Relaxed structures: Fm-3m Pt(100) on Pnma YScO3(001)

12 cells of Pt(100) on 2 of YScO3(001), with [010] along [010]; the film is strained by +0.2% and −3.2% in the plane and +2.5% along its normal. The learned potential PET-MAD placed the film on the substrate, for up to three pairs of terminations. DFT then relaxed up to 6 Å on each side of the interface, with the rest of the substrate held and the rest of the film rigid, and the same atoms of each slab alone.

The interface (O84Pt72Sc28Y28), relaxed in r2SCAN+rVV10:
212
Lattice="0 7.8883 0 -11.4296 0 0 0 0 43.2" pbc="T T F"
O -9.337 0.181 6.772
O -3.622 0.181 6.772
O -9.34 3.762 6.768
O -3.625 3.762 6.768
O -11.103 5.915 7.037
O -5.389 5.915 7.037
Y -8.353 1.974 7.508
Y -2.638 1.974 7.508
Y -8.82 5.918 7.54
Y -3.105 5.918 7.54
Sc -11.206 3.983 7.553
Sc -5.491 3.983 7.553
Sc -11.205 7.848 7.558
Sc -5.49 7.848 7.558
O -6.083 1.972 7.804
O -0.369 1.972 7.804
O -7.368 4.486 8.625
O -1.653 4.486 8.625
O -7.363 7.343 8.627
O -1.648 7.343 8.627
O -10.348 4.363 9.315
O -4.633 4.363 9.315
O -10.343 7.458 9.315
O -4.629 7.458 9.315
O -8.898 1.971 9.583
O -3.183 1.971 9.583
Y -6.072 5.912 10.094
Y -0.357 5.912 10.094
Sc -8.53 3.961 10.26
Sc -2.815 3.961 10.26
Sc -8.528 7.87 10.261
Sc -2.813 7.87 10.261
Y -11.048 1.973 10.37
Y -5.333 1.973 10.37
O -8.233 5.916 10.961
O -2.518 5.916 10.961
O -6.818 0.572 11.3
O -1.103 0.572 11.3
O -6.818 3.376 11.299
O -1.103 3.376 11.299
O -9.674 0.532 11.932
O -3.959 0.532 11.932
O -9.674 3.413 11.932
O -3.959 3.413 11.932
O -11.104 5.916 12.255
O -5.389 5.916 12.255
Y -8.208 1.972 12.855
Y -2.494 1.972 12.855
Sc -5.715 0 12.958
Sc 0 0 12.958
Sc -5.715 3.944 12.958
Sc 0 3.944 12.958
Y -8.936 5.916 13.06
Y -3.221 5.916 13.06
O -6.041 1.972 13.66
O -0.326 1.972 13.66
O -7.471 4.476 13.983
O -1.756 4.476 13.983
O -7.471 7.357 13.983
O -1.756 7.357 13.983
O -10.328 4.476 14.641
O -4.613 4.476 14.641
O -10.328 7.357 14.641
O -4.613 7.357 14.641
O -8.898 1.972 14.964
O -3.183 1.972 14.964
Y -6.079 5.916 15.563
Y -0.364 5.916 15.563
Sc -8.572 0 15.666
Sc -2.857 0 15.666
Sc -8.572 3.944 15.666
Sc -2.857 3.944 15.666
Y -11.066 1.972 15.769
Y -5.351 1.972 15.769
O -8.246 5.916 16.368
O -2.531 5.916 16.368
O -6.816 0.532 16.691
O -1.102 0.532 16.691
O -6.816 3.413 16.691
O -1.102 3.413 16.691
O -9.674 0.532 17.349
O -3.959 0.532 17.349
O -9.674 3.413 17.349
O -3.959 3.413 17.349
O -11.104 5.916 17.672
O -5.389 5.916 17.672
Y -8.208 1.972 18.272
Y -2.494 1.972 18.272
Sc -5.715 0 18.375
Sc 0 0 18.375
Sc -5.715 3.944 18.375
Sc 0 3.944 18.375
Y -8.936 5.916 18.477
Y -3.221 5.916 18.477
O -6.041 1.972 19.077
O -0.326 1.972 19.077
O -7.471 4.476 19.4
O -1.756 4.476 19.4
O -7.471 7.357 19.4
O -1.756 7.357 19.4
O -10.312 4.493 20.047
O -4.603 4.487 20.03
O -10.312 7.341 20.047
O -4.603 7.345 20.03
O -8.91 1.972 20.402
O -3.168 1.972 20.377
Y -6.101 5.915 20.918
Y -0.355 5.917 21.015
Sc -8.599 0.012 21.093
Sc -2.849 0.019 21.053
Sc -8.6 3.932 21.093
Sc -2.848 3.925 21.052
Y -11.082 1.971 21.211
Y -5.351 1.973 21.193
O -2.534 5.916 21.707
O -8.266 5.916 21.784
O -1.037 0.412 22.03
O -1.038 3.528 22.032
O -6.808 0.494 22.059
O -6.807 3.453 22.058
O -4.045 0.518 22.685
O -4.044 3.429 22.687
O -9.759 0.531 22.8
O -9.76 3.411 22.799
O -5.392 5.917 23.081
O -11.125 5.915 23.264
Sc -5.774 3.978 23.724
Y -3.212 5.914 23.75
Sc -5.773 7.855 23.724
Sc -0.132 0.007 23.818
Y -8.269 1.971 23.801
Sc -0.131 3.934 23.818
Y -2.762 1.972 23.855
Y -8.911 5.917 23.875
O -5.901 1.972 24.248
O -0.557 1.971 24.339
O -7.662 4.165 24.492
O -2.107 4.188 24.468
O -2.109 7.643 24.465
O -7.661 7.667 24.492
Pt -4.987 1.97 26.124
Pt -3.1 3.97 26.269
Pt -3.1 7.858 26.268
Pt -0.966 1.97 26.394
Pt -6.919 3.997 26.406
Pt -4.985 5.914 26.366
Pt -6.918 7.831 26.406
Pt -10.607 3.979 26.536
Pt -10.607 7.849 26.535
Pt -1.058 5.915 26.626
Pt -8.816 1.97 26.662
Pt -8.806 5.914 26.787
Pt -3.101 1.97 28.24
Pt -4.934 0.01 28.289
Pt -4.934 3.93 28.289
Pt -6.793 1.97 28.431
Pt -3.077 5.914 28.435
Pt -1.204 0.043 28.462
Pt -1.204 3.897 28.462
Pt -6.788 5.914 28.532
Pt -8.731 0.024 28.601
Pt -10.706 1.97 28.568
Pt -8.731 3.916 28.601
Pt -10.709 5.914 28.624
Pt -3.093 0.017 30.431
Pt -4.917 1.97 30.373
Pt -1.222 1.97 30.442
Pt -3.093 3.922 30.431
Pt -4.911 5.914 30.449
Pt -10.706 0.008 30.523
Pt -6.778 0.012 30.48
Pt -8.736 1.97 30.511
Pt -10.706 3.931 30.523
Pt -6.779 3.927 30.48
Pt -8.739 5.914 30.506
Pt -1.212 5.914 30.474
Pt -10.669 1.968 32.473
Pt -6.859 1.968 32.473
Pt -3.049 1.968 32.473
Pt -8.764 3.941 32.473
Pt -4.954 3.941 32.473
Pt -1.144 3.941 32.473
Pt -10.669 5.913 32.473
Pt -6.859 5.913 32.473
Pt -3.049 5.913 32.473
Pt -8.764 7.885 32.473
Pt -4.954 7.885 32.473
Pt -1.144 7.885 32.473
Pt -8.764 1.966 34.481
Pt -4.954 1.966 34.481
Pt -1.144 1.966 34.481
Pt -10.669 3.938 34.481
Pt -6.859 3.938 34.481
Pt -3.049 3.938 34.481
Pt -8.764 5.91 34.481
Pt -4.954 5.91 34.481
Pt -1.144 5.91 34.481
Pt -10.669 7.882 34.481
Pt -6.859 7.882 34.481
Pt -3.049 7.882 34.481
Pt -10.669 1.965 36.438
Pt -6.859 1.965 36.438
Pt -3.049 1.965 36.438
Pt -8.764 3.937 36.438
Pt -4.954 3.937 36.438
Pt -1.144 3.937 36.438
Pt -10.669 5.909 36.438
Pt -6.859 5.909 36.438
Pt -3.049 5.909 36.438
Pt -8.764 7.881 36.438
Pt -4.954 7.881 36.438
Pt -1.144 7.881 36.438

The strained slab of Fm-3m Pt(100) alone (Pt72), relaxed in r2SCAN+rVV10:
72
Lattice="0 7.8883 0 -11.4296 0 0 0 0 23.04" pbc="T T F"
Pt -8.762 1.97 6.566
Pt -4.952 1.97 6.566
Pt -1.142 1.97 6.566
Pt -10.666 3.943 6.566
Pt -6.856 3.943 6.566
Pt -3.046 3.942 6.566
Pt -8.761 5.915 6.566
Pt -4.952 5.915 6.566
Pt -1.142 5.915 6.566
Pt -10.666 7.886 6.566
Pt -6.856 7.887 6.566
Pt -3.046 7.887 6.566
Pt -10.666 1.97 8.523
Pt -6.856 1.97 8.524
Pt -3.046 1.97 8.524
Pt -8.761 3.942 8.524
Pt -4.951 3.942 8.524
Pt -1.141 3.942 8.524
Pt -10.666 5.914 8.524
Pt -6.856 5.914 8.524
Pt -3.046 5.914 8.524
Pt -8.761 7.886 8.524
Pt -4.951 7.886 8.524
Pt -1.141 7.886 8.524
Pt -8.761 1.97 10.513
Pt -4.951 1.97 10.513
Pt -1.141 1.97 10.513
Pt -10.666 3.942 10.513
Pt -6.856 3.942 10.513
Pt -3.046 3.942 10.513
Pt -8.761 5.914 10.514
Pt -4.951 5.914 10.513
Pt -1.142 5.914 10.513
Pt -10.666 7.886 10.513
Pt -6.856 7.886 10.513
Pt -3.046 7.886 10.513
Pt -10.666 1.969 12.52
Pt -6.856 1.969 12.52
Pt -3.046 1.969 12.52
Pt -8.761 3.941 12.52
Pt -4.951 3.941 12.52
Pt -1.141 3.941 12.52
Pt -10.666 5.913 12.52
Pt -6.856 5.913 12.52
Pt -3.046 5.913 12.52
Pt -8.761 7.886 12.52
Pt -4.951 7.886 12.52
Pt -1.141 7.886 12.52
Pt -8.761 1.967 14.527
Pt -4.951 1.967 14.527
Pt -1.141 1.967 14.527
Pt -10.666 3.939 14.527
Pt -6.856 3.939 14.527
Pt -3.046 3.939 14.527
Pt -8.761 5.911 14.527
Pt -4.951 5.911 14.527
Pt -1.141 5.911 14.527
Pt -10.666 7.883 14.527
Pt -6.856 7.883 14.527
Pt -3.046 7.883 14.527
Pt -10.666 1.966 16.485
Pt -6.856 1.966 16.485
Pt -3.046 1.966 16.485
Pt -8.761 3.938 16.485
Pt -4.951 3.938 16.485
Pt -1.141 3.938 16.485
Pt -10.666 5.91 16.485
Pt -6.856 5.91 16.485
Pt -3.046 5.91 16.485
Pt -8.761 7.882 16.485
Pt -4.951 7.882 16.485
Pt -1.141 7.882 16.485
